Relaxed crystal structures

Ca4As2O (I4/mmm), relaxed in HSE06:
{"group": "I4/mmm", "cell": {"a": 4.54, "c": 15.433}, "sites": [["Ca", "4c", 0, 0.5, 0], ["Ca", "4e", 0, 0, 0.1715], ["As", "4e", 0, 0, 0.363], ["O", "2a", 0, 0, 0]]}

Ca5Sb2O2 (I4/mmm), relaxed in HSE06:
{"group": "I4/mmm", "cell": {"a": 6.723, "c": 9.512}, "sites": [["Ca", "2a", 0, 0, 0], ["Ca", "8f", 0.25, 0.25, 0.25], ["Sb", "4c", 0, 0.5, 0], ["O", "4e", 0, 0, 0.2299]]}

Tl4CaO3 (R-3m), relaxed in HSE06:
{"group": "R-3m", "cell": {"a": 3.498, "c": 49.211}, "sites": [["Ca", "3a", 0, 0, 0], ["Tl", "6c", 0, 0, 0.1357], ["Tl", "6c", 0, 0, 0.275], ["O", "6c", 0, 0, 0.3598], ["O", "3b", 0, 0, 0.5]]}

Ac2PtO2 (I4/mmm), relaxed in HSE06:
{"group": "I4/mmm", "cell": {"a": 4.073, "c": 13.302}, "sites": [["Ac", "4e", 0, 0, 0.3503], ["Pt", "2a", 0, 0, 0], ["O", "4d", 0, 0.5, 0.25]]}

Ca3PbO4 (Pm-3m), relaxed in HSE06:
{"group": "Pm-3m", "cell": {"a": 4.93}, "sites": [["Pb", "1a", 0, 0, 0], ["Ca", "3c", 0, 0.5, 0.5], ["O", "3d", 0.5, 0, 0], ["O", "1b", 0.5, 0.5, 0.5]]}
